Relaxed crystal structures

CdTiO3 (Pna21), relaxed in r2SCANh:
{"group": "Pna2_1", "cell": {"a": 5.414, "b": 5.288, "c": 7.638}, "sites": [["Cd", "4a", 0.0397, 0.9898, 0.256], ["Ti", "4a", 0.4929, 0.0009, 0.0077], ["O", "4a", 0.4709, 0.0924, 0.2449], ["O", "4a", 0.3062, 0.6987, 0.0438], ["O", "4a", 0.7153, 0.2953, 0.9472]]}

CdTiO3 (Pna21), relaxed in HSEsol:
{"group": "Pna2_1", "cell": {"a": 5.371, "b": 5.248, "c": 7.568}, "sites": [["Cd", "4a", 0.0394, 0.9901, 0.255], ["Ti", "4a", 0.4948, 0.0008, 0.0062], ["O", "4a", 0.4706, 0.0925, 0.2465], ["O", "4a", 0.3045, 0.6989, 0.045], ["O", "4a", 0.7131, 0.2956, 0.9482]]}

CdTiO3 (R3c), relaxed in r2SCANh:
{"group": "R3c", "cell": {"a": 5.339, "c": 13.624}, "sites": [["Cd", "6a", 0, 0, 0.275], ["Ti", "6a", 0, 0, 0.0128], ["O", "18b", 0.078, 0.3357, 0.0791]]}
